Relaxed structures from a DFT study of P on Ge's site next to a vacancy of Si in SiGe (F-43m); an ordered alloy

They can include metastable forms, forms that only their symmetry keeps from distorting, and reference structures, such as a clean host or a free molecule. Many lattices were held, and may come from another functional. Learned potentials proposed many of the starting structures, and made any amorphous part.

A supercell with the defect (107 Ge, 1 P and 107 Si atoms, charge -1, net moment 2 μB), relaxed in HSE06:
215
Lattice="-0.0001 0 -16.6403 16.6402 0 0.0001 0 -16.6402 0" pbc="T T T"
Ge 2.772 -8.319 -16.637
Ge 0.002 -5.548 -16.621
Si 1.351 -15.285 -15.264
Si 6.946 -15.259 -15.263
Si 12.452 -15.318 -15.333
Si 4.155 -12.493 -15.259
Si 9.712 -12.493 -15.263
Si 15.244 -12.491 -15.262
Si 1.389 -9.716 -15.254
Si 6.946 -9.702 -15.259
Si 12.481 -9.708 -15.257
Si 4.169 -6.936 -15.254
Si 9.739 -6.897 -15.264
Si 6.944 -4.151 -15.262
Si 12.599 -4.118 -15.296
Si 15.211 -1.505 -15.297
Si 4.161 -1.387 -15.257
Si 9.772 -1.358 -15.334
Si 15.264 -6.947 -15.243
Si 1.4 -4.171 -15.243
Ge 5.551 -13.875 -13.874
Ge 11.106 -13.901 -13.901
Ge 16.632 -13.876 -13.874
Ge 2.775 -11.102 -13.868
Ge 8.328 -11.098 -13.874
Ge 13.866 -11.099 -13.871
Ge 0.007 -8.334 -13.859
Ge 5.555 -8.322 -13.868
Ge 11.098 -8.312 -13.874
Ge 2.786 -5.554 -13.86
Ge 8.329 -5.539 -13.875
Ge 13.886 -5.549 -13.864
Ge 0.002 -2.792 -13.865
Ge 5.552 -2.773 -13.871
Ge 11.132 -2.759 -13.925
Ge 2.765 -0.005 -13.874
Ge 8.354 -0.014 -13.902
Ge 13.853 -0.04 -13.925
Si 4.157 -15.258 -12.488
Si 9.712 -15.259 -12.496
Si 15.242 -15.285 -12.516
Si 1.382 -12.49 -12.484
Si 6.935 -12.482 -12.487
Si 12.478 -12.497 -12.499
Si 4.163 -9.71 -12.482
Si 9.711 -9.704 -12.489
Si 15.253 -9.715 -12.477
Si 1.391 -6.938 -12.475
Si 6.943 -6.929 -12.484
Si 12.484 -6.929 -12.484
Si 4.168 -4.159 -12.478
Si 15.264 -4.171 -12.467
Si 9.738 -4.149 -12.516
Si 1.383 -1.391 -12.484
Si 6.95 -1.384 -12.499
Si 12.482 -1.389 -12.492
Ge 2.771 -13.872 -11.096
Ge 8.323 -13.871 -11.104
Ge 13.865 -13.886 -11.113
Ge -0.002 -11.102 -11.091
Ge 5.549 -11.096 -11.095
Ge 11.097 -11.097 -11.105
Ge 2.776 -8.324 -11.09
Ge 8.326 -8.318 -11.096
Ge 13.87 -8.319 -11.094
Ge 0.007 -5.554 -11.08
Ge 5.555 -5.546 -11.091
Ge 11.099 -5.539 -11.102
Ge 2.772 -2.776 -11.094
Ge 8.339 -2.772 -11.113
Ge 13.867 -2.774 -11.097
Ge 5.551 -0.003 -11.104
Ge 11.095 -0.002 -11.1
Ge 16.632 -0.005 -11.103
Si 1.378 -15.258 -9.71
Si 6.932 -15.254 -9.715
Si 12.479 -15.257 -9.71
Si 4.158 -12.482 -9.709
Si 9.707 -12.479 -9.715
Si 15.247 -12.493 -9.711
Si 1.384 -9.71 -9.704
Si 6.935 -9.704 -9.709
Si 12.48 -9.705 -9.708
Si 4.163 -6.931 -9.704
Si 9.711 -6.925 -9.71
Si 15.253 -6.936 -9.698
Si 1.389 -4.159 -9.698
Si 6.946 -4.154 -9.711
Si 12.481 -4.156 -9.705
Si 4.158 -1.387 -9.708
Si 9.71 -1.386 -9.71
Si 15.249 -1.387 -9.705
Ge 8.318 -16.639 -8.325
Ge 5.545 -13.868 -8.322
Ge 11.091 -13.865 -8.325
Ge 16.632 -13.874 -8.315
Ge 2.771 -11.095 -8.318
Ge 8.321 -11.091 -8.323
Ge 13.865 -11.094 -8.319
Ge -0.001 -8.322 -8.311
Ge 5.548 -8.318 -8.318
Ge 11.097 -8.308 -8.316
Ge 2.775 -5.546 -8.312
Ge 8.328 -5.538 -8.316
Ge 13.867 -5.542 -8.314
Ge 5.548 -2.771 -8.319
Ge 11.096 -2.767 -8.316
Ge 16.635 -2.773 -8.314
Ge 2.762 -0.004 -8.316
Ge 13.86 -0.002 -8.316
Si 4.152 -15.254 -6.935
Si 9.704 -15.251 -6.939
Si 15.245 -15.259 -6.921
Si 1.379 -12.482 -6.932
Si 6.931 -12.478 -6.936
Si 12.477 -12.482 -6.932
Si 4.158 -9.705 -6.931
Si 9.707 -9.699 -6.935
Si 15.248 -9.702 -6.92
Si 1.382 -6.929 -6.924
Si 6.935 -6.926 -6.931
Si 12.478 -6.914 -6.916
Si 4.155 -4.154 -6.92
Si 9.712 -4.151 -6.921
Si 15.244 -4.151 -6.922
Si 1.367 -1.385 -6.916
Si 6.935 -1.384 -6.932
Si 12.474 -1.381 -6.92
Ge 8.316 -13.864 -5.55
Ge 5.541 -16.638 -5.549
Ge 11.08 -16.628 -5.542
Ge 2.763 -13.87 -5.543
Ge 13.852 -13.877 -5.537
Ge 5.544 -11.091 -5.545
Ge 11.092 -11.088 -5.549
Ge 16.633 -11.097 -5.539
Ge 2.771 -8.318 -5.542
Ge 8.324 -8.309 -5.542
Ge 13.866 -8.299 -5.528
Ge 5.551 -5.539 -5.539
Ge 11.107 -5.512 -5.514
Ge 16.631 -5.539 -5.537
Ge 2.752 -2.772 -5.527
Ge 8.33 -2.758 -5.537
Ge 13.86 -2.767 -5.526
Ge 16.606 -0.013 -5.512
Si 1.371 -15.258 -4.155
Si 6.927 -15.25 -4.163
Si 4.152 -12.479 -4.159
Si 9.704 -12.474 -4.163
Si 15.244 -12.493 -4.155
Si 1.378 -9.703 -4.156
Si 6.932 -9.699 -4.159
Si 12.479 -9.703 -4.157
Si 4.156 -6.925 -4.155
Si 9.712 -6.917 -4.155
Si 6.946 -4.151 -4.155
Si 4.156 -1.386 -4.157
Si 12.484 -15.278 -4.135
Si 15.242 -6.897 -4.128
Si 1.35 -4.149 -4.128
Si 12.45 -4.079 -4.095
Si 9.731 -1.391 -4.136
Si 15.172 -1.356 -4.095
Ge 8.324 -16.628 -2.787
Ge 5.541 -13.864 -2.775
Ge 11.081 -13.871 -2.787
Ge 16.605 -13.901 -2.76
Ge 2.762 -11.097 -2.77
Ge 8.317 -11.087 -2.774
Ge 13.861 -11.097 -2.771
Ge 5.55 -8.309 -2.77
Ge 11.095 -8.312 -2.771
Ge 16.632 -8.311 -2.768
Ge 2.764 -5.539 -2.768
Ge 8.354 -5.512 -2.761
Ge 5.55 -2.768 -2.771
Ge 2.766 -0.002 -2.771
Ge 13.851 -5.487 -2.734
Ge 16.58 -2.758 -2.734
Ge 11.219 -2.56 -2.647
Ge 13.653 -0.126 -2.647
Si 4.156 -15.257 -1.387
Si 9.731 -15.278 -1.384
Si 15.173 -15.319 -1.416
Si 1.368 -12.497 -1.389
Si 6.935 -12.482 -1.389
Si 12.474 -12.493 -1.392
Si 4.158 -9.705 -1.386
Si 9.71 -9.703 -1.387
Si 15.249 -9.708 -1.386
Si 1.382 -6.929 -1.382
Si 6.95 -6.915 -1.389
Si 12.482 -6.921 -1.385
Si 4.161 -4.156 -1.386
Si 9.772 -4.08 -1.416
Si 1.375 -1.389 -1.385
Si 6.947 -1.381 -1.393
Si 15.21 -4.116 -1.267
Ge 11.218 -0.124 -0.211
Ge 2.753 -13.885 -0.001
Ge 8.331 -13.877 -0.016
Ge 13.861 -13.886 -0.006
Ge 5.548 -11.094 -0.002
Ge 11.095 -11.097 -0.005
Ge 16.635 -11.1 0
Ge 8.339 -8.3 0
Ge 13.867 -8.316 0
Ge 5.553 -5.543 0
Ge 11.133 -5.488 -0.015
Ge 2.769 -2.773 0
Ge 8.34 -2.768 -0.007
P 13.849 -2.755 -0.017
Ge 5.55 -0.003 -0.006
Ge 16.582 -0.038 -0.015

A supercell with the defect (107 Ge, 1 P and 107 Si atoms, charge -1), relaxed in HSE06:
215
Lattice="-0.0001 0 -16.6403 16.6402 0 0.0001 0 -16.6402 0" pbc="T T T"
Ge 5.569 -16.638 -16.626
Ge 11.093 -16.638 -16.637
Ge 8.327 -13.87 -16.638
Ge 2.778 -8.315 -16.636
Ge 8.33 -8.294 -16.61
Ge 13.866 -8.31 -16.638
Ge 5.562 -5.539 -16.619
Ge 11.09 -5.519 -16.609
Ge 16.638 -5.539 -16.632
Ge 2.782 -2.768 -16.629
Ge 8.327 -2.767 -16.629
Ge 13.848 -2.764 -16.622
Si 1.387 -15.247 -15.276
Si 12.492 -15.242 -15.268
Si 4.17 -12.475 -15.258
Si 9.712 -12.479 -15.254
Si 15.252 -12.47 -15.264
Si 1.389 -9.699 -15.251
Si 12.474 -9.689 -15.253
Si 15.252 -1.379 -15.254
Si 6.963 -15.255 -15.225
Si 6.941 -9.7 -15.245
Si 4.166 -6.927 -15.244
Si 9.702 -6.87 -15.19
Si 15.247 -6.92 -15.243
Si 1.387 -4.153 -15.244
Si 6.947 -4.141 -15.222
Si 12.459 -4.121 -15.199
Si 4.173 -1.378 -15.24
Si 9.707 -1.376 -15.236
Ge 2.759 -16.635 -13.881
Ge 13.882 -16.612 -13.87
Ge 5.549 -13.866 -13.867
Ge 11.114 -13.858 -13.876
Ge 0.017 -13.848 -13.886
Ge 2.788 -11.079 -13.869
Ge 8.327 -11.094 -13.863
Ge 13.87 -11.074 -13.875
Ge 0.001 -8.307 -13.862
Ge 5.566 -8.299 -13.856
Ge 11.091 -8.298 -13.85
Ge 2.779 -5.537 -13.858
Ge 13.856 -5.532 -13.85
Ge 16.63 -2.769 -13.86
Ge 8.344 -5.431 -13.75
Ge 5.564 -2.755 -13.839
Ge 11.08 -2.704 -13.783
Ge 8.354 0 -13.812
Si 4.125 -15.235 -12.498
Si 15.282 -15.235 -12.499
Si 1.387 -12.458 -12.487
Si 6.963 -12.509 -12.479
Si 12.493 -12.465 -12.492
Si 4.181 -9.7 -12.475
Si 9.707 -9.7 -12.474
Si 15.245 -9.685 -12.478
Si 1.385 -6.919 -12.472
Si 6.95 -6.902 -12.456
Si 12.456 -6.895 -12.455
Si 4.17 -4.148 -12.467
Si 15.218 -4.126 -12.462
Si 1.384 -1.383 -12.482
Si 9.831 -15.289 -12.444
Si 6.944 -1.367 -12.417
Si 12.463 -1.261 -12.427
Si 9.692 -3.965 -12.267
Ge -0.001 -16.638 -11.096
Ge 5.496 -16.614 -11.12
Ge 2.759 -13.853 -11.099
Ge 8.354 -13.92 -11.094
Ge 13.882 -13.863 -11.121
Ge 5.569 -11.108 -11.095
Ge 11.093 -11.096 -11.096
Ge 16.635 -11.079 -11.098
Ge 2.785 -8.31 -11.089
Ge 8.33 -8.307 -11.08
Ge 13.852 -8.301 -11.087
Ge 5.567 -5.514 -11.071
Ge 16.619 -5.533 -11.09
Ge 2.766 -2.771 -11.089
Ge 13.811 -2.747 -11.057
P 11.085 -0.008 -11.085
Ge 11.101 -5.483 -11.036
Ge 8.322 -2.467 -10.758
Si 12.463 -15.306 -9.833
Si 1.383 -15.252 -9.71
Si 6.94 -15.313 -9.727
Si 4.172 -12.493 -9.715
Si 9.707 -12.498 -9.717
Si 15.252 -12.48 -9.714
Si 1.395 -9.706 -9.706
Si 6.941 -9.708 -9.706
Si 12.471 -9.703 -9.706
Si 4.172 -6.92 -9.695
Si 9.702 -6.906 -9.692
Si 15.247 -6.929 -9.696
Si 1.379 -4.161 -9.703
Si 6.942 -4.117 -9.653
Si 4.155 -1.389 -9.704
Si 15.25 -1.385 -9.708
Si 12.433 -4.091 -9.602
Ge 8.316 -0.33 -8.626
Ge 10.873 -2.585 -8.514
Ge 11.08 -13.95 -8.389
Ge 5.562 -13.893 -8.338
Ge 16.629 -13.874 -8.325
Ge 2.781 -11.104 -8.325
Ge 8.327 -11.105 -8.327
Ge 13.848 -11.112 -8.33
Ge 5.554 -8.322 -8.315
Ge 11.09 -8.309 -8.318
Ge 16.629 -8.335 -8.321
Ge 2.75 -5.565 -8.313
Ge 8.333 -5.522 -8.281
Ge 13.863 -5.532 -8.324
Ge 5.483 -2.811 -8.283
Ge 16.632 -2.777 -8.317
Ge 2.766 -0.004 -8.322
Ge 13.81 -0.036 -8.347
Si 9.691 -15.466 -7.129
Si 15.218 -15.272 -6.968
Si 6.946 -12.511 -6.952
Si 12.459 -12.535 -6.973
Si 9.787 -4.117 -6.977
Si 12.43 -1.492 -7.006
Si 6.94 -1.439 -6.976
Si 4.169 -15.266 -6.945
Si 1.386 -12.49 -6.941
Si 4.169 -9.72 -6.936
Si 9.707 -9.711 -6.939
Si 15.238 -9.724 -6.937
Si 1.373 -6.955 -6.926
Si 6.94 -6.932 -6.928
Si 12.482 -6.924 -6.93
Si 4.114 -4.189 -6.904
Si 15.255 -4.17 -6.923
Si 1.379 -1.391 -6.932
Ge 8.343 -13.984 -5.663
Ge 2.778 -13.876 -5.556
Ge 13.856 -13.884 -5.562
Ge 5.561 -11.114 -5.554
Ge 11.091 -11.124 -5.575
Ge 16.638 -11.101 -5.554
Ge 13.859 -8.326 -5.551
Ge 11.082 -5.542 -5.551
Ge 8.334 -2.812 -5.572
Ge 13.86 -2.77 -5.565
Ge 11.1 -0.058 -5.612
Ge 5.566 -0.022 -5.578
Ge 16.618 -0.005 -5.561
Ge 2.778 -8.332 -5.545
Ge 8.324 -8.325 -5.541
Ge -0.002 -5.555 -5.538
Ge 5.543 -5.556 -5.537
Ge 2.749 -2.78 -5.528
Si 1.384 -15.262 -4.175
Si 6.949 -15.278 -4.192
Si 12.456 -15.279 -4.199
Si 4.166 -12.49 -4.167
Si 9.702 -12.544 -4.223
Si 15.247 -12.49 -4.174
Si 1.385 -9.714 -4.162
Si 6.939 -9.719 -4.162
Si 12.472 -9.721 -4.171
Si 4.161 -6.942 -4.151
Si 9.714 -6.936 -4.157
Si 15.244 -6.939 -4.155
Si 6.94 -4.165 -4.162
Si 12.482 -4.163 -4.17
Si 4.171 -1.398 -4.172
Si 9.702 -1.401 -4.188
Si 15.246 -1.398 -4.165
Si 1.373 -4.167 -4.138
Ge 0 -13.871 -2.786
Ge 5.566 -13.878 -2.794
Ge 11.091 -13.884 -2.796
Ge 2.778 -11.097 -2.778
Ge 8.33 -11.124 -2.799
Ge 13.867 -11.096 -2.784
Ge 0 -8.32 -2.774
Ge 5.554 -8.326 -2.767
Ge 11.092 -8.324 -2.769
Ge 8.324 -5.551 -2.769
Ge 2.779 -5.548 -2.761
Ge 13.859 -5.542 -2.768
Ge 5.554 -2.779 -2.772
Ge 11.09 -2.776 -2.784
Ge 16.629 -2.772 -2.758
Ge 2.784 -0.004 -2.783
Ge 8.33 -0.013 -2.786
Ge 13.852 -0.007 -2.793
Si 4.181 -15.259 -1.393
Si 9.707 -15.26 -1.393
Si 15.245 -15.256 -1.408
Si 1.389 -12.483 -1.395
Si 6.941 -12.489 -1.393
Si 12.474 -12.481 -1.405
Si 4.162 -9.708 -1.385
Si 9.707 -9.709 -1.384
Si 15.251 -9.704 -1.389
Si 1.385 -6.931 -1.38
Si 6.939 -6.931 -1.375
Si 12.472 -6.922 -1.372
Si 4.169 -4.158 -1.373
Si 9.707 -4.155 -1.383
Si 15.238 -4.156 -1.37
Si 1.395 -1.387 -1.387
Si 6.942 -1.387 -1.385
Si 12.471 -1.387 -1.39
Ge 16.635 -16.636 -0.014
Ge 2.787 -13.865 -0.014
Ge 13.87 -13.86 -0.019
Ge 0.005 -11.088 -0.006
Ge 5.557 -11.089 -0.004
Ge 11.097 -11.092 -0.001
